Relaxed structures: Fm-3m ErSb(100) on P42/mnm RuIn3(001)

5 cells of ErSb(100) on 2 of RuIn3(001), with [031] along [110]; the film is strained by +2.4% and +2.4% in the plane and −0.4% along its normal. The learned potential PET-MAD placed the film on the substrate, for up to three pairs of terminations. DFT then relaxed up to 6 Å on each side of the interface, with the rest of the substrate held and the rest of the film rigid, and the same atoms of each slab alone.

The interface (20 Er, 84 In, 28 Ru and 20 Sb atoms), relaxed in r2SCAN+rVV10:
152
Lattice="7.0078 7.0078 0 -7.0078 7.0078 0 0 0 50.4" pbc="T T F"
In -0.986 1.074 7.225
In -0.986 8.082 7.225
In -2.235 3.869 7.389
In -2.235 10.876 7.389
In 0.531 3.641 8.538
In -3.622 6.979 8.534
In 3.385 6.979 8.534
In 0.531 10.649 8.538
Ru -1.172 5.866 8.767
Ru 5.835 5.866 8.767
Ru 1.037 1.079 8.937
Ru 1.037 8.087 8.937
In 1.093 5.907 10.467
In -1.136 8.135 10.474
In 5.872 8.135 10.474
In 1.093 12.915 10.467
In -2.414 4.582 10.667
In -4.547 9.399 10.662
In 2.461 9.399 10.662
In -2.414 11.589 10.667
In 0.006 3.505 12.346
In 0.006 10.513 12.346
Ru -2.408 2.407 12.406
Ru -4.597 4.599 12.405
Ru 2.411 4.599 12.405
In -3.499 6.999 12.362
In 3.509 6.999 12.362
Ru -2.408 9.415 12.406
In 2.416 2.416 14.091
In -2.416 4.592 14.091
In 4.592 4.592 14.091
In 2.416 9.423 14.091
In -1.088 1.088 14.286
In -5.92 5.92 14.286
In 1.088 5.92 14.286
In -1.088 8.096 14.286
Ru 1.091 1.091 16.008
In 0 3.504 16.008
Ru -1.091 5.917 16.008
Ru 5.917 5.917 16.008
In -3.504 7.008 16.008
In 3.504 7.008 16.008
Ru 1.091 8.099 16.008
In 0 10.512 16.008
In -1.088 1.088 17.731
In -5.92 5.92 17.731
In 1.088 5.92 17.731
In -1.088 8.096 17.731
In 2.416 2.416 17.926
In -2.416 4.592 17.926
In 4.592 4.592 17.926
In 2.416 9.423 17.926
Ru -2.413 2.413 19.648
In 0 3.504 19.648
Ru -4.595 4.595 19.648
Ru 2.413 4.595 19.648
In -3.504 7.008 19.648
In 3.504 7.008 19.648
Ru -2.413 9.421 19.648
In 0 10.512 19.648
In 2.416 2.416 21.37
In -2.416 4.592 21.37
In 4.592 4.592 21.37
In 2.416 9.423 21.37
In -1.088 1.088 21.565
In -5.92 5.92 21.565
In 1.088 5.92 21.565
In -1.088 8.096 21.565
Ru 1.091 1.091 23.287
In 0 3.504 23.287
Ru -1.091 5.917 23.287
Ru 5.917 5.917 23.287
In -3.504 7.008 23.287
In 3.504 7.008 23.287
Ru 1.091 8.099 23.287
In 0 10.512 23.287
In -1.088 1.088 25.01
In -5.92 5.92 25.01
In 1.088 5.92 25.01
In -1.088 8.096 25.01
In 2.416 2.416 25.205
In -2.416 4.592 25.205
In 4.592 4.592 25.205
In 2.416 9.423 25.205
Ru -2.396 2.412 26.873
In -0.016 3.537 26.917
Ru 2.394 4.577 26.896
In 3.529 6.966 26.939
Ru -2.429 9.396 26.924
Ru -4.601 4.603 26.956
In -3.497 6.974 26.952
In -0.036 10.566 26.993
In 2.356 9.306 28.464
In -4.664 9.333 28.569
In 5.955 8.05 28.697
In -2.469 11.533 28.716
In -2.419 4.465 28.77
In -1.093 8.023 28.758
In -5.899 5.94 28.93
In 1.112 5.91 28.851
Ru 5.859 5.985 30.516
Ru 1.082 8.085 30.457
In 0.304 3.71 30.671
Ru -1.114 5.903 30.697
In -3.676 6.562 30.814
In 3.285 6.621 30.833
Ru -5.816 8.198 30.794
In 0.231 10.763 30.841
In 3.028 9.926 31.321
In -3.654 10.025 31.294
In -1.398 1.433 31.523
In -1.216 8.411 31.699
Er 5.568 5.833 33.424
Sb -5.715 7.414 33.533
Er 1.312 7.399 33.458
Sb -1.51 5.936 33.607
Sb 2.727 4.59 33.754
Er -0.023 3.239 33.854
Er -4.353 4.673 33.904
Sb 4.104 8.83 33.922
Sb -0.099 10.157 33.942
Er -3.022 8.755 34.104
Er 2.749 4.63 36.832
Er -1.43 5.989 36.779
Sb 5.534 5.993 36.762
Er -5.743 7.387 36.776
Sb 1.337 7.388 36.76
Sb -0.064 3.189 36.856
Sb -4.264 4.605 36.88
Er 4.129 8.765 36.895
Er -0.068 10.188 36.889
Sb -2.891 8.778 36.973
Er -0.064 3.187 39.922
Er -4.269 4.589 39.922
Sb 2.735 4.59 39.85
Sb -1.469 5.992 39.85
Er 5.542 5.991 39.922
Sb -5.674 7.394 39.85
Er 1.337 7.392 39.922
Er -2.867 8.794 39.922
Sb 4.137 8.795 39.85
Sb -0.068 10.197 39.85
Er 2.733 4.59 42.833
Er -1.471 5.991 42.833
Er -5.676 7.393 42.833
Er 4.135 8.794 42.833
Er -0.07 10.196 42.833
Sb -0.069 3.188 43.068
Sb -4.273 4.59 43.068
Sb 5.538 5.991 43.068
Sb 1.333 7.393 43.068
Sb -2.872 8.794 43.068

The strained slab of Fm-3m ErSb(100) alone (20 Er and 20 Sb atoms), relaxed in r2SCAN+rVV10:
40
Lattice="7.0078 7.0078 0 -7.0078 7.0078 0 0 0 23.04" pbc="T T F"
Sb 2.712 4.561 6.862
Sb -1.493 5.963 6.862
Sb -5.697 7.364 6.862
Sb 4.114 8.766 6.862
Sb -0.091 10.168 6.862
Er -0.091 3.16 7.103
Er -4.296 4.561 7.103
Er 5.515 5.963 7.103
Er 1.31 7.364 7.103
Er -2.894 8.766 7.103
Er 2.714 4.559 9.968
Er -1.49 5.96 9.968
Er -5.695 7.362 9.968
Er 4.116 8.764 9.968
Er -0.089 10.165 9.968
Sb -0.089 3.158 10.06
Sb -4.294 4.559 10.06
Sb 5.517 5.961 10.06
Sb 1.312 7.362 10.06
Sb -2.893 8.764 10.06
Sb 2.714 4.556 13.026
Sb -1.491 5.958 13.026
Sb -5.696 7.359 13.026
Sb 4.115 8.761 13.026
Sb -0.089 10.162 13.026
Er -0.086 3.153 13.098
Er -4.29 4.555 13.098
Er 5.521 5.956 13.098
Er 1.316 7.358 13.098
Er -2.889 8.759 13.098
Er 2.712 4.555 16.008
Er -1.493 5.957 16.008
Er -5.698 7.358 16.008
Er 4.113 8.76 16.008
Er -0.091 10.162 16.008
Sb -0.09 3.153 16.244
Sb -4.295 4.555 16.244
Sb 5.516 5.957 16.244
Sb 1.311 7.358 16.244
Sb -2.893 8.76 16.244

The interface (20 Er, 84 In, 28 Ru and 20 Sb atoms), relaxed in r2SCAN+rVV10:
152
Lattice="7.0078 7.0078 0 -7.0078 7.0078 0 0 0 50.4" pbc="T T F"
In -2.472 4.524 6.989
In -4.535 9.477 6.98
In 2.473 9.477 6.98
In -2.472 11.531 6.989
In 0.007 3.507 8.504
In -3.511 7.002 8.507
In 3.497 7.002 8.507
In 0.007 10.515 8.504
Ru 1.081 1.084 8.709
Ru -1.088 5.924 8.711
Ru 5.92 5.924 8.711
Ru 1.081 8.092 8.709
In 1.137 5.867 10.283
In -1.148 8.153 10.273
In 5.86 8.153 10.273
In 1.137 12.875 10.283
In -2.409 4.593 10.522
In -4.591 9.419 10.518
In 2.417 9.419 10.518
In -2.409 11.601 10.522
Ru -2.408 2.411 12.247
In 0.002 3.5 12.222
Ru -4.597 4.599 12.248
Ru 2.41 4.599 12.248
In -3.5 7.009 12.222
In 3.507 7.009 12.222
Ru -2.408 9.419 12.247
In 0.002 10.508 12.222
In 2.416 2.416 13.941
In -2.416 4.592 13.941
In 4.592 4.592 13.941
In 2.416 9.423 13.941
In -1.088 1.088 14.136
In -5.92 5.92 14.136
In 1.088 5.92 14.136
In -1.088 8.096 14.136
Ru 1.091 1.091 15.858
In 0 3.504 15.858
Ru -1.091 5.917 15.858
Ru 5.917 5.917 15.858
In -3.504 7.008 15.858
In 3.504 7.008 15.858
Ru 1.091 8.099 15.858
In 0 10.512 15.858
In -1.088 1.088 17.581
In -5.92 5.92 17.581
In 1.088 5.92 17.581
In -1.088 8.096 17.581
In 2.416 2.416 17.776
In -2.416 4.592 17.776
In 4.592 4.592 17.776
In 2.416 9.423 17.776
Ru -2.413 2.413 19.498
In 0 3.504 19.498
Ru -4.595 4.595 19.498
Ru 2.413 4.595 19.498
In -3.504 7.008 19.498
In 3.504 7.008 19.498
Ru -2.413 9.421 19.498
In 0 10.512 19.498
In 2.416 2.416 21.22
In -2.416 4.592 21.22
In 4.592 4.592 21.22
In 2.416 9.423 21.22
In -1.088 1.088 21.415
In -5.92 5.92 21.415
In 1.088 5.92 21.415
In -1.088 8.096 21.415
Ru 1.091 1.091 23.137
In 0 3.504 23.137
Ru -1.091 5.917 23.137
Ru 5.917 5.917 23.137
In -3.504 7.008 23.137
In 3.504 7.008 23.137
Ru 1.091 8.099 23.137
In 0 10.512 23.137
In -1.088 1.088 24.86
In -5.92 5.92 24.86
In 1.088 5.92 24.86
In -1.088 8.096 24.86
In 2.416 2.416 25.055
In -2.416 4.592 25.055
In 4.592 4.592 25.055
In 2.416 9.423 25.055
In 0.01 3.555 26.749
In -3.47 7.003 26.744
In 3.494 7.01 26.744
Ru 2.414 11.589 26.739
Ru -2.407 2.416 26.752
Ru 2.435 4.598 26.801
Ru -2.417 9.429 26.778
In -0.001 10.479 26.766
In 2.383 9.408 28.443
In -2.446 4.594 28.46
In -4.55 9.372 28.492
In -2.345 11.66 28.478
In -1.061 1.212 28.618
In -5.753 5.852 28.686
In 1.11 5.878 28.778
In -1.247 8.107 28.833
Ru -1.144 5.819 30.334
Ru 6.195 6.231 30.277
Ru 1.06 8.121 30.313
In 0.129 3.474 30.43
In 3.55 7.046 30.447
Ru -5.974 7.928 30.463
In -0.15 10.52 30.547
In -3.487 6.91 30.81
In 2.665 2.745 31.706
In 4.645 4.695 31.864
In 2.423 9.598 31.897
In -2.25 4.112 32.003
Er -6.088 7.514 33.331
Sb 1.199 7.593 33.95
Sb -4.561 4.855 34.1
Sb -0.273 3.356 34.18
Sb 5.254 6.191 34.234
Er -1.589 6.282 34.185
Sb -3.148 8.871 34.233
Er -0.318 10.321 34.208
Er 2.493 4.748 34.338
Er 4.011 9.002 34.466
Er -0.304 3.333 37.245
Er -4.548 4.805 37.21
Sb -1.708 6.17 37.209
Sb -5.96 7.546 37.162
Er 1.077 7.583 37.213
Er -3.192 8.938 37.24
Sb -0.328 10.354 37.221
Sb 2.47 4.772 37.283
Er 5.328 6.141 37.273
Sb 3.877 8.969 37.342
Sb -0.338 3.358 40.245
Sb -4.543 4.759 40.245
Sb 5.268 6.161 40.245
Sb 1.064 7.562 40.245
Sb -3.141 8.964 40.245
Er 2.469 4.758 40.317
Er -1.736 6.16 40.317
Er -5.941 7.561 40.317
Er 3.87 8.963 40.317
Er -0.334 10.364 40.317
Er -0.34 3.357 43.227
Er -4.545 4.759 43.227
Er 5.266 6.16 43.227
Er 1.061 7.562 43.227
Er -3.143 8.963 43.227
Sb 2.464 4.758 43.462
Sb -1.74 6.16 43.462
Sb -5.945 7.562 43.462
Sb 3.866 8.963 43.462
Sb -0.339 10.365 43.462
